Relaxed structures from a DFT study of CH2NC adsorbed on W(110)

They can include metastable forms and reference structures, such as a clean host or a free molecule. Learned potentials proposed many of the starting structures, and made any amorphous part.

A slab (C2H2NW64), relaxed in rev-vdW-DF2 with the first 32 atoms held:
69
Lattice="10.9878 0 0 -3.6626 10.3594 0 0 0 22.5" pbc="T T F"
W 0 0 6
W 2.747 0 6
W 5.494 0 6
W 8.241 0 6
W -0.916 2.59 6
W 1.831 2.59 6
W 4.578 2.59 6
W 7.325 2.59 6
W -1.831 5.18 6
W 0.916 5.18 6
W 3.663 5.18 6
W 6.41 5.18 6
W -2.747 7.769 6
W 0 7.769 6
W 2.747 7.769 6
W 5.494 7.769 6
W 0.916 1.295 8.243
W 3.663 1.295 8.243
W 6.41 1.295 8.243
W 9.156 1.295 8.243
W 0 3.885 8.243
W 2.747 3.885 8.243
W 5.494 3.885 8.243
W 8.241 3.885 8.243
W -0.916 6.475 8.243
W 1.831 6.475 8.243
W 4.578 6.475 8.243
W 7.325 6.475 8.243
W -1.831 9.064 8.243
W 0.916 9.064 8.243
W 3.663 9.064 8.243
W 6.41 9.064 8.243
W -2.721 7.812 10.447
W -0.005 0.014 10.491
W 2.748 0.001 10.489
W 8.242 0.001 10.486
W 1.814 2.596 10.495
W 4.562 2.559 10.455
W 7.31 2.599 10.508
W 10.051 2.607 10.5
W -1.835 5.186 10.501
W 0.921 5.175 10.492
W 3.68 5.164 10.516
W 6.412 5.184 10.484
W 0.015 7.768 10.487
W 2.767 7.755 10.488
W 5.506 7.773 10.494
W 1.84 10.343 10.481
W 6.4 1.238 12.647
W 3.652 1.252 12.624
W -0.88 6.482 12.646
W 7.409 6.587 12.623
W -1.825 9.087 12.644
W 0.899 1.297 12.662
W 9.134 1.322 12.663
W 5.412 3.74 12.713
W -0.029 3.897 12.671
W 2.697 3.87 12.681
W 1.865 6.465 12.66
W 4.566 6.473 12.74
W 0.926 9.045 12.656
W 3.686 9.04 12.66
W 6.414 9.096 12.655
W 8.184 3.889 12.775
C 6.745 5.048 13.899
N 5.422 5.222 14.315
C 4.673 4.114 14.804
H 3.668 4.393 15.15
H 5.208 3.42 15.464

A slab (C2H2NW64), relaxed in rev-vdW-DF2 with the first 32 atoms held:
69
Lattice="10.9878 0 0 -3.6626 10.3594 0 0 0 22.5" pbc="T T F"
W 0 0 6
W 2.747 0 6
W 5.494 0 6
W 8.241 0 6
W -0.916 2.59 6
W 1.831 2.59 6
W 4.578 2.59 6
W 7.325 2.59 6
W -1.831 5.18 6
W 0.916 5.18 6
W 3.663 5.18 6
W 6.41 5.18 6
W -2.747 7.769 6
W 0 7.769 6
W 2.747 7.769 6
W 5.494 7.769 6
W 0.916 1.295 8.243
W 3.663 1.295 8.243
W 6.41 1.295 8.243
W 9.156 1.295 8.243
W 0 3.885 8.243
W 2.747 3.885 8.243
W 5.494 3.885 8.243
W 8.241 3.885 8.243
W -0.916 6.475 8.243
W 1.831 6.475 8.243
W 4.578 6.475 8.243
W 7.325 6.475 8.243
W -1.831 9.064 8.243
W 0.916 9.064 8.243
W 3.663 9.064 8.243
W 6.41 9.064 8.243
W 2.773 7.812 10.447
W 2.748 0.001 10.486
W 5.489 0.015 10.491
W 8.242 0.001 10.489
W 1.816 2.599 10.508
W 4.556 2.607 10.5
W 7.308 2.596 10.495
W 10.056 2.558 10.455
W -1.814 5.164 10.516
W 0.918 5.184 10.483
W 3.659 5.187 10.501
W 6.415 5.175 10.492
W -2.727 7.756 10.488
W 0.012 7.773 10.493
W 5.508 7.768 10.487
W -3.654 10.343 10.481
W 0.906 1.238 12.647
W 9.145 1.252 12.624
W 4.614 6.482 12.646
W 1.915 6.587 12.623
W 3.668 9.087 12.644
W 3.639 1.323 12.663
W 6.393 1.297 12.662
W -0.082 3.74 12.712
W 5.465 3.897 12.671
W 8.191 3.871 12.682
W -0.928 6.473 12.74
W 7.358 6.465 12.66
W -1.808 9.04 12.66
W 6.42 9.045 12.656
W 0.92 9.096 12.655
W 2.69 3.889 12.775
C 1.248 5.049 13.899
N -0.074 5.222 14.314
C -0.823 4.113 14.802
H 9.159 4.39 15.149
H -0.288 3.42 15.461

A slab (C2H2NW64), relaxed in rev-vdW-DF2 with the first 32 atoms held:
69
Lattice="10.9878 0 0 -3.6626 10.3594 0 0 0 22.5" pbc="T T F"
W 0 0 6
W 2.747 0 6
W 5.494 0 6
W 8.241 0 6
W -0.916 2.59 6
W 1.831 2.59 6
W 4.578 2.59 6
W 7.325 2.59 6
W -1.831 5.18 6
W 0.916 5.18 6
W 3.663 5.18 6
W 6.41 5.18 6
W -2.747 7.769 6
W 0 7.769 6
W 2.747 7.769 6
W 5.494 7.769 6
W 0.916 1.295 8.243
W 3.663 1.295 8.243
W 6.41 1.295 8.243
W 9.156 1.295 8.243
W 0 3.885 8.243
W 2.747 3.885 8.243
W 5.494 3.885 8.243
W 8.241 3.885 8.243
W -0.916 6.475 8.243
W 1.831 6.475 8.243
W 4.578 6.475 8.243
W 7.325 6.475 8.243
W -1.831 9.064 8.243
W 0.916 9.064 8.243
W 3.663 9.064 8.243
W 6.41 9.064 8.243
W 2.772 7.8 10.45
W 2.748 0.001 10.482
W 5.488 0.013 10.486
W 8.242 0.004 10.494
W 1.808 2.592 10.493
W 4.554 2.61 10.499
W 7.312 2.592 10.487
W 10.05 2.569 10.458
W -1.819 5.168 10.503
W 0.922 5.168 10.502
W 3.659 5.195 10.488
W 6.413 5.178 10.486
W -2.731 7.758 10.497
W 0.006 7.774 10.494
W 5.504 7.769 10.491
W -3.659 10.345 10.488
W 0.911 1.232 12.63
W 9.145 1.285 12.643
W 1.904 6.575 12.63
W 0.904 9.103 12.644
W 3.676 9.075 12.642
W 3.642 1.306 12.659
W 6.401 1.296 12.655
W -0.077 3.81 12.709
W 5.477 3.898 12.665
W 8.212 3.866 12.656
W 4.603 6.485 12.651
W 7.35 6.466 12.661
W -1.818 9.043 12.668
W 6.412 9.056 12.665
W 2.763 3.858 12.793
W -0.902 6.459 12.755
C 0.593 5.575 13.961
N 1.002 4.329 14.397
C 2.226 3.988 14.999
H 2.2 3.009 15.482
H 2.701 4.791 15.572

A slab (C2H2NW64), relaxed in rev-vdW-DF2 with the first 32 atoms held:
69
Lattice="10.9878 0 0 -3.6626 10.3594 0 0 0 22.5" pbc="T T F"
W 0 0 6
W 2.747 0 6
W 5.494 0 6
W 8.241 0 6
W -0.916 2.59 6
W 1.831 2.59 6
W 4.578 2.59 6
W 7.325 2.59 6
W -1.831 5.18 6
W 0.916 5.18 6
W 3.663 5.18 6
W 6.41 5.18 6
W -2.747 7.769 6
W 0 7.769 6
W 2.747 7.769 6
W 5.494 7.769 6
W 0.916 1.295 8.243
W 3.663 1.295 8.243
W 6.41 1.295 8.243
W 9.156 1.295 8.243
W 0 3.885 8.243
W 2.747 3.885 8.243
W 5.494 3.885 8.243
W 8.241 3.885 8.243
W -0.916 6.475 8.243
W 1.831 6.475 8.243
W 4.578 6.475 8.243
W 7.325 6.475 8.243
W -1.831 9.064 8.243
W 0.916 9.064 8.243
W 3.663 9.064 8.243
W 6.41 9.064 8.243
W 2.731 0.012 10.497
W 5.479 -0.001 10.488
W 10.973 0.008 10.503
W 1.833 2.597 10.493
W 4.579 2.591 10.482
W 7.335 2.569 10.493
W 10.059 2.592 10.502
W -1.816 5.182 10.489
W 0.936 5.214 10.45
W 3.676 5.179 10.486
W 6.436 5.164 10.499
W -0.004 7.779 10.491
W 2.75 7.773 10.494
W 5.5 7.758 10.487
W 8.238 7.772 10.486
W 4.566 10.332 10.458
W 6.352 1.271 12.63
W 2.786 3.886 12.644
W 0.07 3.986 12.63
W 1.836 6.491 12.641
W 3.656 9.051 12.642
W 9.112 1.199 12.709
W 3.638 1.3 12.667
W 5.511 3.869 12.659
W -0.914 6.502 12.651
W 4.581 6.467 12.655
W 7.343 6.464 12.665
W 6.401 9.032 12.656
W -1.848 9.085 12.661
W 0.907 9.064 12.665
W 0.896 1.302 12.754
W 8.208 3.893 12.794
C -0.433 2.419 13.962
N 9.245 2.389 14.399
C 8.519 3.433 15
H 7.604 3.085 15.484
H 9.123 4.146 15.57

A slab (C2H2NW64), relaxed in rev-vdW-DF2 with the first 32 atoms held:
69
Lattice="10.9878 0 0 -3.6626 10.3594 0 0 0 22.5" pbc="T T F"
W 0 0 6
W 2.747 0 6
W 5.494 0 6
W 8.241 0 6
W -0.916 2.59 6
W 1.831 2.59 6
W 4.578 2.59 6
W 7.325 2.59 6
W -1.831 5.18 6
W 0.916 5.18 6
W 3.663 5.18 6
W 6.41 5.18 6
W -2.747 7.769 6
W 0 7.769 6
W 2.747 7.769 6
W 5.494 7.769 6
W 0.916 1.295 8.243
W 3.663 1.295 8.243
W 6.41 1.295 8.243
W 9.156 1.295 8.243
W 0 3.885 8.243
W 2.747 3.885 8.243
W 5.494 3.885 8.243
W 8.241 3.885 8.243
W -0.916 6.475 8.243
W 1.831 6.475 8.243
W 4.578 6.475 8.243
W 7.325 6.475 8.243
W -1.831 9.064 8.243
W 0.916 9.064 8.243
W 3.663 9.064 8.243
W 6.41 9.064 8.243
W 0.003 0.003 10.486
W 2.752 0.002 10.494
W -0.918 2.594 10.487
W 1.83 2.591 10.489
W 4.572 2.572 10.462
W 7.314 2.595 10.499
W -1.83 5.191 10.498
W 0.92 5.179 10.484
W 3.677 5.168 10.503
W 6.412 5.188 10.497
W -2.725 7.788 10.466
W 0.004 7.767 10.491
W 2.752 7.767 10.487
W 5.504 7.774 10.49
W 1.839 10.354 10.492
W 4.58 10.358 10.479
W 3.663 1.295 12.633
W 2.739 3.885 12.65
W -1.828 9.046 12.645
W 6.406 9.073 12.643
W 0.923 1.287 12.655
W 6.425 1.26 12.659
W 9.178 1.281 12.654
W 8.31 3.83 12.69
W 0.015 3.877 12.66
W 5.501 3.862 12.744
W -0.921 6.464 12.659
W 1.843 6.478 12.658
W 4.544 6.53 12.715
W 7.325 6.463 12.719
W 0.921 9.061 12.66
W 3.664 9.085 12.662
C 5.922 5.635 14.037
C 6.81 3.536 14.598
H 7.858 4.01 14.704
N 5.771 4.48 14.769
H 6.742 2.655 15.247
